Relaxed structures from a DFT study of dicobalt hexacarbonyl tert-butylacetylene adsorbed on Ru(0001), with a full layer of H in fcc hollows

They can include metastable forms and reference structures, such as a clean host or a free molecule. Learned potentials proposed many of the starting structures, and made any amorphous part.

A slab (C12Co2H35O6Ru100), relaxed in r2SCAN+rVV10 with the first 50 atoms held:
155
Lattice="13.485 0 0 -6.7425 11.6784 0 0 0 31" pbc="T T F"
Ru 0 1.557 5
Ru 2.697 1.557 5
Ru 5.394 1.557 5
Ru 8.091 1.557 5
Ru 10.788 1.557 5
Ru -1.349 3.893 5
Ru 1.349 3.893 5
Ru 4.045 3.893 5
Ru 6.742 3.893 5
Ru 9.44 3.893 5
Ru -2.697 6.229 5
Ru 0 6.229 5
Ru 2.697 6.229 5
Ru 5.394 6.229 5
Ru 8.091 6.229 5
Ru -4.045 8.564 5
Ru -1.349 8.564 5
Ru 1.349 8.564 5
Ru 4.045 8.564 5
Ru 6.742 8.564 5
Ru -5.394 10.9 5
Ru -2.697 10.9 5
Ru 0 10.9 5
Ru 2.697 10.9 5
Ru 5.394 10.9 5
Ru 1.349 0.779 7.126
Ru 4.045 0.779 7.126
Ru 6.742 0.779 7.126
Ru 9.44 0.779 7.126
Ru 12.136 0.779 7.126
Ru 0 3.114 7.126
Ru 2.697 3.114 7.126
Ru 5.394 3.114 7.126
Ru 8.091 3.114 7.126
Ru 10.788 3.114 7.126
Ru -1.349 5.45 7.126
Ru 1.349 5.45 7.126
Ru 4.045 5.45 7.126
Ru 6.742 5.45 7.126
Ru 9.44 5.45 7.126
Ru -2.697 7.786 7.126
Ru 0 7.786 7.126
Ru 2.697 7.786 7.126
Ru 5.394 7.786 7.126
Ru 8.091 7.786 7.126
Ru -4.045 10.121 7.126
Ru -1.349 10.121 7.126
Ru 1.349 10.121 7.126
Ru 4.045 10.121 7.126
Ru 6.742 10.121 7.126
Ru 0.003 1.555 9.237
Ru 2.7 1.556 9.236
Ru 5.396 1.555 9.236
Ru 8.094 1.555 9.233
Ru 10.791 1.555 9.234
Ru -1.345 3.891 9.234
Ru 1.352 3.891 9.236
Ru 4.048 3.891 9.236
Ru 6.745 3.892 9.234
Ru 9.443 3.891 9.23
Ru -2.694 6.227 9.233
Ru 0.004 6.228 9.234
Ru 2.699 6.227 9.235
Ru 5.395 6.228 9.232
Ru 8.093 6.227 9.233
Ru -4.043 8.563 9.236
Ru -1.346 8.563 9.236
Ru 1.351 8.563 9.235
Ru 4.048 8.563 9.235
Ru 6.745 8.563 9.236
Ru -5.391 10.898 9.236
Ru -2.694 10.899 9.237
Ru 0.003 10.898 9.236
Ru 2.7 10.897 9.234
Ru 5.397 10.898 9.236
Ru 1.348 0.779 11.348
Ru 4.046 0.778 11.348
Ru 6.743 0.778 11.347
Ru 9.44 0.777 11.346
Ru 12.138 0.779 11.348
Ru 0 3.113 11.347
Ru 2.697 3.114 11.348
Ru 5.394 3.113 11.348
Ru 8.087 3.11 11.339
Ru 10.794 3.111 11.34
Ru 1.349 5.45 11.347
Ru -1.347 5.45 11.346
Ru 4.045 5.45 11.347
Ru 6.739 5.452 11.344
Ru 9.441 5.456 11.338
Ru -2.697 7.786 11.347
Ru 0 7.786 11.348
Ru 2.697 7.785 11.347
Ru 5.393 7.786 11.347
Ru 8.092 7.786 11.348
Ru -4.045 10.121 11.348
Ru -1.348 10.121 11.349
Ru 1.348 10.121 11.348
Ru 4.046 10.121 11.347
Ru 6.743 10.122 11.348
H 0.001 0 12.382
H 2.696 0.001 12.381
H 5.392 -0.001 12.382
H 1.349 2.335 12.382
H 4.047 2.337 12.383
H 6.743 2.343 12.382
H 9.441 2.319 12.365
H 12.129 2.339 12.382
H -2.682 4.68 12.365
H -0.003 4.68 12.377
H 2.695 4.672 12.382
H 5.392 4.674 12.378
H 8.073 4.682 12.353
H -1.344 7.003 12.378
H 1.349 7.009 12.38
H 4.044 7.008 12.381
H 6.738 7.007 12.378
H 9.435 7.003 12.382
H -2.698 9.345 12.382
H -0.001 9.343 12.382
H 2.695 9.342 12.381
H 5.392 9.344 12.382
H 8.09 9.341 12.383
H 1.354 11.677 12.379
H 4.037 11.676 12.376
H 9.337 3.955 13.838
H 6.414 4.189 14.761
H 7.754 6.41 14.757
C 9.4 3.914 14.911
O 11.554 0.705 15.131
O 7.216 0.916 15.141
O -0.244 3.513 15.132
O -2.464 7.252 15.158
C 10.737 1.385 15.548
C 8.084 1.531 15.562
C -1.228 3.918 15.55
C -2.601 6.195 15.573
C 6.311 4.306 15.843
C 7.598 6.45 15.838
C 8.763 4.295 16.026
H 5.404 4.881 16.042
H 6.661 6.977 16.03
Co 9.446 2.449 16.169
Co 10.713 4.559 16.173
H 6.189 3.318 16.29
H 8.409 7.026 16.286
C 7.527 5.036 16.438
C 9.338 2.166 17.927
C -2.569 4.787 17.931
C 7.389 5.121 17.956
H 6.481 5.667 18.22
H 7.327 4.126 18.399
H 8.239 5.643 18.398
O 9.264 2 19.055
O -2.452 4.933 19.058

A slab (C12Co2H35O6Ru100), relaxed in r2SCAN+rVV10 with the first 50 atoms held:
155
Lattice="13.485 0 0 -6.7425 11.6784 0 0 0 31" pbc="T T F"
Ru 0 1.557 5
Ru 2.697 1.557 5
Ru 5.394 1.557 5
Ru 8.091 1.557 5
Ru 10.788 1.557 5
Ru -1.349 3.893 5
Ru 1.349 3.893 5
Ru 4.045 3.893 5
Ru 6.742 3.893 5
Ru 9.44 3.893 5
Ru -2.697 6.229 5
Ru 0 6.229 5
Ru 2.697 6.229 5
Ru 5.394 6.229 5
Ru 8.091 6.229 5
Ru -4.045 8.564 5
Ru -1.349 8.564 5
Ru 1.349 8.564 5
Ru 4.045 8.564 5
Ru 6.742 8.564 5
Ru -5.394 10.9 5
Ru -2.697 10.9 5
Ru 0 10.9 5
Ru 2.697 10.9 5
Ru 5.394 10.9 5
Ru 1.349 0.779 7.126
Ru 4.045 0.779 7.126
Ru 6.742 0.779 7.126
Ru 9.44 0.779 7.126
Ru 12.136 0.779 7.126
Ru 0 3.114 7.126
Ru 2.697 3.114 7.126
Ru 5.394 3.114 7.126
Ru 8.091 3.114 7.126
Ru 10.788 3.114 7.126
Ru -1.349 5.45 7.126
Ru 1.349 5.45 7.126
Ru 4.045 5.45 7.126
Ru 6.742 5.45 7.126
Ru 9.44 5.45 7.126
Ru -2.697 7.786 7.126
Ru 0 7.786 7.126
Ru 2.697 7.786 7.126
Ru 5.394 7.786 7.126
Ru 8.091 7.786 7.126
Ru -4.045 10.121 7.126
Ru -1.349 10.121 7.126
Ru 1.349 10.121 7.126
Ru 4.045 10.121 7.126
Ru 6.742 10.121 7.126
Ru 0.003 1.556 9.236
Ru 2.7 1.555 9.236
Ru 5.396 1.555 9.236
Ru 8.094 1.554 9.233
Ru 10.791 1.555 9.236
Ru -1.346 3.891 9.236
Ru 1.351 3.891 9.236
Ru 4.048 3.891 9.236
Ru 6.745 3.891 9.234
Ru 9.443 3.89 9.234
Ru -2.694 6.227 9.234
Ru 0.003 6.227 9.237
Ru 2.699 6.227 9.235
Ru 5.396 6.227 9.233
Ru 8.094 6.227 9.231
Ru -4.042 8.563 9.234
Ru -1.345 8.563 9.234
Ru 1.351 8.563 9.235
Ru 4.047 8.563 9.233
Ru 6.745 8.563 9.235
Ru -5.391 10.898 9.235
Ru -2.694 10.899 9.235
Ru 0.003 10.898 9.235
Ru 2.7 10.898 9.235
Ru 5.397 10.898 9.237
Ru 1.348 0.778 11.348
Ru 4.046 0.778 11.348
Ru 6.743 0.778 11.348
Ru 9.44 0.777 11.346
Ru 12.137 0.778 11.348
Ru 0 3.115 11.348
Ru 2.697 3.114 11.348
Ru 5.396 3.114 11.349
Ru 8.091 3.111 11.344
Ru 10.789 3.114 11.348
Ru 1.348 5.45 11.348
Ru 4.045 5.45 11.348
Ru 6.738 5.447 11.338
Ru 9.446 5.448 11.34
Ru -1.348 5.451 11.347
Ru -2.695 7.784 11.346
Ru 0 7.786 11.348
Ru 2.696 7.786 11.347
Ru 5.392 7.788 11.345
Ru 8.093 7.791 11.341
Ru -4.045 10.121 11.348
Ru -1.347 10.121 11.346
Ru 1.348 10.121 11.348
Ru 4.046 10.121 11.348
Ru 6.743 10.121 11.347
H -0.001 0.003 12.382
H 5.394 0.001 12.381
H 8.09 0.001 12.382
H 10.787 -0.001 12.381
H 1.348 2.336 12.381
H 4.046 2.337 12.382
H 6.742 2.336 12.383
H 9.442 2.337 12.375
H 12.133 2.339 12.383
H 0.002 4.671 12.381
H 2.698 4.673 12.383
H 5.394 4.675 12.38
H 8.093 4.653 12.356
H 10.78 4.667 12.379
H -4.036 7.011 12.37
H -1.349 7.013 12.381
H 1.347 7.008 12.381
H 4.043 7.009 12.377
H 6.728 7.022 12.359
H -5.387 9.34 12.38
H -2.7 9.346 12.373
H -0.001 9.343 12.382
H 2.695 9.343 12.381
H 5.389 9.338 12.381
H -4.047 11.676 12.382
H 7.947 6.124 13.851
H 5.092 6.587 14.728
H 5.799 4.107 14.904
C 8.035 6.148 14.923
O -1.638 5.437 15.122
O -2.453 8.605 15.13
O 8.646 2.492 15.17
O 6.814 9.661 15.164
C -2.696 5.335 15.543
C -3.434 8.19 15.543
C 8.823 3.545 15.58
C 7.468 8.817 15.577
C 4.967 6.591 15.814
C 5.635 4.188 15.982
C 7.331 5.968 16.048
H 3.939 6.301 16.042
H 4.591 3.944 16.189
Co 9.129 5.163 16.176
Co 8.512 7.543 16.172
H 5.121 7.608 16.177
H 6.262 3.45 16.485
C 5.942 5.608 16.483
C 9.27 4.886 17.932
C 8.512 7.848 17.93
C 5.784 5.668 18
H 4.771 5.377 18.283
H 5.964 6.677 18.373
H 6.482 4.99 18.494
O 9.346 4.709 19.058
O 8.508 8.031 19.058

A slab (C12Co2H35O6Ru100), relaxed in r2SCAN+rVV10 with the first 50 atoms held:
155
Lattice="13.485 0 0 -6.7425 11.6784 0 0 0 31" pbc="T T F"
Ru 0 1.557 5
Ru 2.697 1.557 5
Ru 5.394 1.557 5
Ru 8.091 1.557 5
Ru 10.788 1.557 5
Ru -1.349 3.893 5
Ru 1.349 3.893 5
Ru 4.045 3.893 5
Ru 6.742 3.893 5
Ru 9.44 3.893 5
Ru -2.697 6.229 5
Ru 0 6.229 5
Ru 2.697 6.229 5
Ru 5.394 6.229 5
Ru 8.091 6.229 5
Ru -4.045 8.564 5
Ru -1.349 8.564 5
Ru 1.349 8.564 5
Ru 4.045 8.564 5
Ru 6.742 8.564 5
Ru -5.394 10.9 5
Ru -2.697 10.9 5
Ru 0 10.9 5
Ru 2.697 10.9 5
Ru 5.394 10.9 5
Ru 1.349 0.779 7.126
Ru 4.045 0.779 7.126
Ru 6.742 0.779 7.126
Ru 9.44 0.779 7.126
Ru 12.136 0.779 7.126
Ru 0 3.114 7.126
Ru 2.697 3.114 7.126
Ru 5.394 3.114 7.126
Ru 8.091 3.114 7.126
Ru 10.788 3.114 7.126
Ru -1.349 5.45 7.126
Ru 1.349 5.45 7.126
Ru 4.045 5.45 7.126
Ru 6.742 5.45 7.126
Ru 9.44 5.45 7.126
Ru -2.697 7.786 7.126
Ru 0 7.786 7.126
Ru 2.697 7.786 7.126
Ru 5.394 7.786 7.126
Ru 8.091 7.786 7.126
Ru -4.045 10.121 7.126
Ru -1.349 10.121 7.126
Ru 1.349 10.121 7.126
Ru 4.045 10.121 7.126
Ru 6.742 10.121 7.126
Ru 0.003 1.555 9.236
Ru 2.7 1.556 9.236
Ru 5.397 1.556 9.236
Ru 8.093 1.555 9.235
Ru 10.791 1.555 9.233
Ru -1.345 3.892 9.233
Ru 1.352 3.891 9.235
Ru 4.048 3.891 9.236
Ru 6.745 3.892 9.234
Ru 9.441 3.892 9.232
Ru -2.694 6.229 9.234
Ru 0.004 6.228 9.232
Ru 2.7 6.227 9.236
Ru 5.397 6.227 9.237
Ru 8.093 6.227 9.233
Ru -4.043 8.563 9.235
Ru -1.346 8.563 9.235
Ru 1.351 8.562 9.235
Ru 4.048 8.562 9.236
Ru 6.745 8.563 9.237
Ru -5.391 10.899 9.236
Ru -2.694 10.898 9.236
Ru 0.003 10.898 9.236
Ru 2.7 10.897 9.233
Ru 5.397 10.898 9.235
Ru 1.349 0.778 11.348
Ru 4.046 0.778 11.348
Ru 6.742 0.779 11.348
Ru 9.44 0.774 11.343
Ru 12.136 0.778 11.348
Ru 0 3.116 11.348
Ru 2.698 3.115 11.348
Ru 5.394 3.115 11.348
Ru 8.087 3.116 11.345
Ru 10.791 3.112 11.334
Ru 4.046 5.45 11.348
Ru -1.343 5.453 11.342
Ru 1.348 5.45 11.347
Ru 6.745 5.45 11.347
Ru 9.436 5.454 11.342
Ru -2.696 7.786 11.348
Ru 0.001 7.786 11.346
Ru 2.697 7.785 11.348
Ru 5.395 7.785 11.349
Ru 8.09 7.785 11.346
Ru -4.046 10.121 11.348
Ru -1.348 10.121 11.348
Ru 1.349 10.12 11.347
Ru 4.045 10.121 11.348
Ru 6.743 10.121 11.348
H -2.691 4.703 12.347
H 2.696 0.001 12.381
H 5.394 0 12.382
H 8.091 0 12.374
H 10.783 0.002 12.38
H 13.482 0.001 12.382
H -1.345 2.334 12.375
H 1.347 2.337 12.381
H 4.045 2.337 12.381
H 6.745 2.339 12.383
H 9.418 2.316 12.355
H -0.004 4.671 12.383
H 2.696 4.673 12.381
H 5.391 4.672 12.378
H 8.1 4.669 12.383
H -4.041 7.005 12.374
H -1.352 7.008 12.377
H 1.348 7.007 12.381
H 4.045 7.007 12.381
H 6.739 7.007 12.382
H -5.396 9.344 12.382
H -2.699 9.341 12.382
H 0 9.343 12.381
H 2.697 9.343 12.381
H 5.393 9.344 12.381
H 10.338 3.425 13.845
H 11.666 0.82 14.723
H -0.231 2.86 14.77
C 10.306 3.481 14.921
O -0.603 6.181 15.145
O 8.254 0.385 15.225
O 6.558 4.379 15.187
O 8.606 6.96 15.16
C 8.541 1.417 15.626
C 7.485 3.854 15.599
C -1.543 5.679 15.559
C 9.329 6.171 15.561
C 11.798 0.742 15.806
C -0.147 2.709 15.85
H 12.657 0.097 16.001
H 0.679 2.018 16.035
C 10.906 3.021 16.026
H 10.912 0.267 16.231
Co 8.941 3.02 16.207
Co 10.474 4.945 16.17
H 0.1 3.663 16.316
C 12.039 2.126 16.429
C 12.155 2.001 17.946
C -2.848 5.225 17.924
C 8.74 2.831 17.971
H -0.488 1.356 18.205
H 11.251 1.565 18.372
H -1.167 2.975 18.409
O -2.74 5.393 19.049
O 8.626 2.708 19.1

A slab (C12Co2H35O6Ru100), relaxed in r2SCAN+rVV10 with the first 50 atoms held:
155
Lattice="13.485 0 0 -6.7425 11.6784 0 0 0 31" pbc="T T F"
Ru 0 1.557 5
Ru 2.697 1.557 5
Ru 5.394 1.557 5
Ru 8.091 1.557 5
Ru 10.788 1.557 5
Ru -1.349 3.893 5
Ru 1.349 3.893 5
Ru 4.045 3.893 5
Ru 6.742 3.893 5
Ru 9.44 3.893 5
Ru -2.697 6.229 5
Ru 0 6.229 5
Ru 2.697 6.229 5
Ru 5.394 6.229 5
Ru 8.091 6.229 5
Ru -4.045 8.564 5
Ru -1.349 8.564 5
Ru 1.349 8.564 5
Ru 4.045 8.564 5
Ru 6.742 8.564 5
Ru -5.394 10.9 5
Ru -2.697 10.9 5
Ru 0 10.9 5
Ru 2.697 10.9 5
Ru 5.394 10.9 5
Ru 1.349 0.779 7.126
Ru 4.045 0.779 7.126
Ru 6.742 0.779 7.126
Ru 9.44 0.779 7.126
Ru 12.136 0.779 7.126
Ru 0 3.114 7.126
Ru 2.697 3.114 7.126
Ru 5.394 3.114 7.126
Ru 8.091 3.114 7.126
Ru 10.788 3.114 7.126
Ru -1.349 5.45 7.126
Ru 1.349 5.45 7.126
Ru 4.045 5.45 7.126
Ru 6.742 5.45 7.126
Ru 9.44 5.45 7.126
Ru -2.697 7.786 7.126
Ru 0 7.786 7.126
Ru 2.697 7.786 7.126
Ru 5.394 7.786 7.126
Ru 8.091 7.786 7.126
Ru -4.045 10.121 7.126
Ru -1.349 10.121 7.126
Ru 1.349 10.121 7.126
Ru 4.045 10.121 7.126
Ru 6.742 10.121 7.126
Ru 0.003 1.556 9.233
Ru 2.702 1.557 9.232
Ru 5.397 1.555 9.235
Ru 8.093 1.556 9.233
Ru 10.79 1.556 9.234
Ru -1.346 3.892 9.236
Ru 1.352 3.891 9.235
Ru 4.048 3.892 9.236
Ru 6.745 3.891 9.235
Ru 9.442 3.891 9.236
Ru -2.694 6.227 9.236
Ru 0.003 6.227 9.236
Ru 2.7 6.227 9.236
Ru 5.397 6.227 9.236
Ru 8.094 6.226 9.236
Ru -4.043 8.563 9.237
Ru -1.346 8.562 9.236
Ru 1.351 8.562 9.236
Ru 4.048 8.562 9.233
Ru 6.745 8.562 9.233
Ru -5.39 10.898 9.234
Ru -2.694 10.898 9.236
Ru 0.003 10.898 9.235
Ru 2.699 10.898 9.235
Ru 5.397 10.897 9.23
Ru 1.354 0.781 11.343
Ru 4.046 0.779 11.347
Ru 6.743 0.778 11.347
Ru 9.436 0.78 11.345
Ru 12.137 0.783 11.335
Ru 0 3.114 11.347
Ru 2.698 3.114 11.347
Ru 5.395 3.115 11.348
Ru 8.091 3.114 11.348
Ru 10.789 3.114 11.349
Ru -1.347 5.449 11.348
Ru 1.349 5.45 11.348
Ru 4.045 5.45 11.348
Ru 6.743 5.45 11.348
Ru 9.44 5.45 11.349
Ru -2.697 7.786 11.349
Ru 0.001 7.785 11.348
Ru 2.698 7.784 11.347
Ru 5.394 7.787 11.348
Ru 8.092 7.786 11.347
Ru -4.045 10.12 11.347
Ru -1.348 10.121 11.348
Ru 1.348 10.121 11.347
Ru 4.045 10.116 11.342
Ru 6.746 10.115 11.341
H -6.71 11.675 12.346
H 2.695 0.01 12.376
H 5.392 0.001 12.381
H 8.091 0.001 12.381
H -1.347 2.336 12.38
H 1.348 2.33 12.375
H 4.046 2.337 12.381
H 6.741 2.336 12.381
H 9.439 2.335 12.382
H -2.698 4.671 12.382
H 0 4.671 12.382
H 2.695 4.671 12.382
H 5.393 4.671 12.381
H 8.09 4.672 12.382
H -4.046 7.008 12.383
H -1.349 7.007 12.381
H 1.348 7.008 12.382
H 4.048 7.008 12.383
H 6.737 7.005 12.377
H -2.696 9.342 12.382
H 0.001 9.343 12.382
H 2.698 9.347 12.374
H 5.394 9.349 12.384
H 8.083 9.345 12.381
H 4.019 11.674 12.353
H 5.437 11.665 13.848
H 9.378 0.757 14.793
H 11.075 2.708 14.788
C 5.515 11.626 14.922
O 7.093 8.09 15.146
O -4.249 10.564 15.098
O 0.957 2.968 15.159
O 2.856 9.025 15.227
C -5.144 11.137 15.52
C 0.643 1.945 15.564
C 6.409 8.906 15.562
C 3.821 9.497 15.619
C 9.303 0.882 15.877
C 10.943 2.767 15.872
C 11.713 0.439 16.042
H 8.512 1.606 16.084
H 10.117 3.45 16.08
Co 0.197 0.36 16.16
Co 5.329 10.18 16.19
H -1.636 3.188 16.31
H 2.27 11.605 16.317
C 10.631 1.384 16.466
C 0.463 0.547 17.914
C 10.522 1.485 17.985
C 5.203 9.925 17.952
H 9.728 2.183 18.259
H 10.288 0.515 18.427
H 11.455 1.846 18.421
O 0.62 0.668 19.038
O 5.119 9.774 19.081

A slab (C12Co2H35O6Ru100), relaxed in rev-vdW-DF2 with the first 50 atoms held:
155
Lattice="13.5565 0 0 -6.7782 11.7403 0 0 0 31.1643" pbc="T T F"
Ru 0 1.565 5.027
Ru 2.711 1.565 5.027
Ru 5.423 1.565 5.027
Ru 8.134 1.565 5.027
Ru 10.845 1.565 5.027
Ru -1.356 3.914 5.027
Ru 1.356 3.914 5.027
Ru 4.066 3.914 5.027
Ru 6.778 3.914 5.027
Ru 9.49 3.914 5.027
Ru -2.711 6.262 5.027
Ru 0 6.262 5.027
Ru 2.711 6.262 5.027
Ru 5.423 6.262 5.027
Ru 8.134 6.262 5.027
Ru -4.066 8.609 5.027
Ru -1.356 8.609 5.027
Ru 1.356 8.609 5.027
Ru 4.066 8.609 5.027
Ru 6.778 8.609 5.027
Ru -5.423 10.958 5.027
Ru -2.711 10.958 5.027
Ru 0 10.958 5.027
Ru 2.711 10.958 5.027
Ru 5.423 10.958 5.027
Ru 1.356 0.783 7.164
Ru 4.066 0.783 7.164
Ru 6.778 0.783 7.164
Ru 9.49 0.783 7.164
Ru 12.2 0.783 7.164
Ru 0 3.131 7.164
Ru 2.711 3.131 7.164
Ru 5.423 3.131 7.164
Ru 8.134 3.131 7.164
Ru 10.845 3.131 7.164
Ru -1.356 5.479 7.164
Ru 1.356 5.479 7.164
Ru 4.066 5.479 7.164
Ru 6.778 5.479 7.164
Ru 9.49 5.479 7.164
Ru -2.711 7.827 7.164
Ru 0 7.827 7.164
Ru 2.711 7.827 7.164
Ru 5.423 7.827 7.164
Ru 8.134 7.827 7.164
Ru -4.066 10.175 7.164
Ru -1.356 10.175 7.164
Ru 1.356 10.175 7.164
Ru 4.066 10.175 7.164
Ru 6.778 10.175 7.164
Ru 0.003 1.564 9.285
Ru 2.714 1.564 9.285
Ru 5.425 1.564 9.285
Ru 8.136 1.563 9.282
Ru 10.848 1.563 9.283
Ru -1.352 3.912 9.283
Ru 1.359 3.912 9.285
Ru 4.069 3.912 9.284
Ru 6.78 3.912 9.283
Ru 9.493 3.912 9.28
Ru -2.708 6.261 9.282
Ru 0.004 6.261 9.283
Ru 2.714 6.26 9.284
Ru 5.424 6.261 9.282
Ru 8.136 6.26 9.282
Ru -4.064 8.608 9.285
Ru -1.353 8.608 9.285
Ru 1.358 8.608 9.284
Ru 4.07 8.608 9.284
Ru 6.781 8.608 9.285
Ru -5.42 10.956 9.285
Ru -2.709 10.956 9.285
Ru 0.003 10.956 9.285
Ru 2.714 10.955 9.283
Ru 5.425 10.956 9.285
Ru 1.356 0.783 11.407
Ru 4.068 0.782 11.407
Ru 6.779 0.782 11.405
Ru 9.49 0.781 11.405
Ru 12.202 0.783 11.406
Ru 0.001 3.13 11.405
Ru 2.712 3.13 11.407
Ru 5.423 3.13 11.407
Ru 8.132 3.127 11.398
Ru 10.85 3.128 11.399
Ru -1.353 5.479 11.405
Ru 1.356 5.478 11.407
Ru 4.067 5.479 11.406
Ru 6.776 5.48 11.403
Ru 9.492 5.483 11.399
Ru -2.711 7.827 11.406
Ru 0.001 7.827 11.406
Ru 2.712 7.827 11.406
Ru 5.423 7.827 11.407
Ru 8.135 7.826 11.407
Ru -4.066 10.174 11.407
Ru -1.355 10.175 11.407
Ru 1.356 10.175 11.407
Ru 4.068 10.175 11.406
Ru 6.779 10.175 11.407
H 2.711 0 12.45
H 5.421 0 12.45
H 8.138 0 12.45
H 10.84 0 12.446
H 9.49 2.336 12.438
H 6.78 2.354 12.45
H -2.699 4.702 12.437
H -0.003 4.702 12.449
H 5.422 4.698 12.449
H 8.12 4.704 12.428
H -1.354 7.041 12.447
H 1.356 7.045 12.449
H 4.066 7.045 12.45
H 6.776 7.043 12.45
H 2.71 9.392 12.449
H -0.001 0.001 12.451
H 1.356 2.348 12.45
H 4.069 2.349 12.451
H 12.194 2.35 12.45
H 2.71 4.697 12.45
H 9.488 7.04 12.451
H -2.711 9.393 12.45
H -0.001 9.393 12.45
H 5.422 9.393 12.45
H 8.133 9.39 12.451
H 9.404 3.99 13.981
H 6.472 4.462 14.916
H 7.969 6.583 14.897
C 9.458 3.957 15.064
O 11.386 0.567 15.317
O 7.074 1.073 15.291
O -0.258 3.317 15.268
O -2.205 7.195 15.33
C 10.618 1.32 15.728
C 7.977 1.647 15.72
C -1.224 3.771 15.698
C -2.432 6.142 15.741
C 6.391 4.58 16.009
C 7.83 6.633 15.988
C 8.845 4.392 16.179
H 5.522 5.221 16.222
H 6.929 7.232 16.193
Co 9.396 2.487 16.337
Co 10.823 4.512 16.333
H 8.692 7.157 16.427
H 6.203 3.593 16.454
C 7.664 5.224 16.595
C 9.246 2.2 18.105
C -2.503 4.722 18.103
C 7.538 5.328 18.119
H 6.667 5.945 18.384
H 7.405 4.337 18.574
H 8.432 5.794 18.559
O 9.14 2.016 19.235
O -2.362 4.861 19.236

A slab (C12Co2H35O6Ru100), relaxed in vdW-DF2 with the first 50 atoms held:
155
Lattice="13.9732 0 0 -6.9866 12.1011 0 0 0 32.1222" pbc="T T F"
Ru 0 1.613 5.181
Ru 2.795 1.613 5.181
Ru 5.589 1.613 5.181
Ru 8.384 1.613 5.181
Ru 11.178 1.613 5.181
Ru -1.398 4.034 5.181
Ru 1.398 4.034 5.181
Ru 4.191 4.034 5.181
Ru 6.986 4.034 5.181
Ru 9.782 4.034 5.181
Ru -2.795 6.455 5.181
Ru 0 6.455 5.181
Ru 2.795 6.455 5.181
Ru 5.589 6.455 5.181
Ru 8.384 6.455 5.181
Ru -4.191 8.874 5.181
Ru -1.398 8.874 5.181
Ru 1.398 8.874 5.181
Ru 4.191 8.874 5.181
Ru 6.986 8.874 5.181
Ru -5.589 11.295 5.181
Ru -2.795 11.295 5.181
Ru 0 11.295 5.181
Ru 2.795 11.295 5.181
Ru 5.589 11.295 5.181
Ru 1.398 0.807 7.384
Ru 4.191 0.807 7.384
Ru 6.986 0.807 7.384
Ru 9.782 0.807 7.384
Ru 12.575 0.807 7.384
Ru 0 3.227 7.384
Ru 2.795 3.227 7.384
Ru 5.589 3.227 7.384
Ru 8.384 3.227 7.384
Ru 11.178 3.227 7.384
Ru -1.398 5.647 7.384
Ru 1.398 5.647 7.384
Ru 4.191 5.647 7.384
Ru 6.986 5.647 7.384
Ru 9.782 5.647 7.384
Ru -2.795 8.068 7.384
Ru 0 8.068 7.384
Ru 2.795 8.068 7.384
Ru 5.589 8.068 7.384
Ru 8.384 8.068 7.384
Ru -4.191 10.487 7.384
Ru -1.398 10.487 7.384
Ru 1.398 10.487 7.384
Ru 4.191 10.487 7.384
Ru 6.986 10.487 7.384
Ru 0.003 1.612 9.571
Ru 2.797 1.612 9.571
Ru 5.592 1.612 9.571
Ru 8.386 1.611 9.567
Ru 11.182 1.611 9.568
Ru -1.394 4.032 9.568
Ru 1.4 4.032 9.571
Ru 4.194 4.032 9.57
Ru 6.988 4.032 9.567
Ru 9.784 4.032 9.563
Ru -2.791 6.453 9.567
Ru 0.004 6.453 9.568
Ru 2.797 6.452 9.57
Ru 5.59 6.453 9.567
Ru 8.386 6.454 9.567
Ru -4.189 8.873 9.571
Ru -1.394 8.873 9.571
Ru 1.4 8.873 9.57
Ru 4.195 8.873 9.57
Ru 6.989 8.873 9.57
Ru -5.587 11.293 9.57
Ru -2.792 11.293 9.571
Ru 0.003 11.293 9.57
Ru 2.797 11.292 9.569
Ru 5.592 11.293 9.571
Ru 8.38 3.222 11.745
Ru 11.184 3.224 11.747
Ru 9.783 5.654 11.745
Ru 1.397 0.807 11.758
Ru 4.192 0.807 11.758
Ru 6.987 0.807 11.757
Ru 9.781 0.805 11.756
Ru 12.576 0.808 11.757
Ru 0 3.226 11.757
Ru 2.794 3.227 11.758
Ru 5.59 3.227 11.758
Ru -1.396 5.648 11.755
Ru 1.397 5.647 11.757
Ru 4.192 5.647 11.757
Ru 6.983 5.65 11.752
Ru -2.795 8.067 11.757
Ru -0.001 8.068 11.758
Ru 2.795 8.068 11.757
Ru 5.589 8.068 11.758
Ru 8.384 8.068 11.758
Ru -4.191 10.488 11.758
Ru -1.397 10.488 11.758
Ru 1.397 10.488 11.758
Ru 4.192 10.488 11.758
Ru 6.986 10.489 11.758
H 8.371 4.848 12.75
H -0.001 0.001 12.78
H 2.793 0.001 12.779
H 5.588 0.001 12.779
H 8.387 0.001 12.779
H 11.171 0.001 12.778
H 1.396 2.421 12.78
H 4.193 2.423 12.78
H 6.988 2.426 12.781
H 9.782 2.412 12.766
H 12.569 2.426 12.78
H -2.787 4.844 12.765
H -0.004 4.846 12.776
H 2.793 4.842 12.779
H 5.59 4.842 12.78
H -1.396 7.257 12.779
H 1.396 7.262 12.779
H 4.19 7.262 12.779
H 6.985 7.26 12.78
H 9.776 7.257 12.78
H -2.796 9.683 12.779
H -0.002 9.682 12.78
H 2.793 9.681 12.779
H 5.587 9.682 12.779
H 8.383 9.679 12.78
H 9.616 4.141 14.417
H 6.616 4.277 15.316
H 7.858 6.583 15.323
C 9.672 4.114 15.489
O 7.592 0.913 15.717
O 12.031 0.915 15.685
O -0.326 3.913 15.7
O -2.779 7.613 15.695
C 8.434 1.572 16.148
C 11.179 1.559 16.118
C -1.335 4.27 16.124
C -2.863 6.55 16.134
C 6.519 4.377 16.401
C 7.719 6.604 16.407
C 9.008 4.473 16.589
H 5.59 4.911 16.613
H 6.76 7.085 16.619
Co 9.794 2.595 16.769
H 6.442 3.379 16.836
Co 11.008 4.856 16.765
H 8.508 7.216 16.847
C 7.722 5.164 17.004
C 7.574 5.239 18.541
C 9.703 2.289 18.589
C -2.763 5.113 18.584
H 6.639 5.741 18.804
H 7.558 4.242 18.985
H 8.396 5.801 18.989
O 9.639 2.114 19.724
O -2.652 5.271 19.718
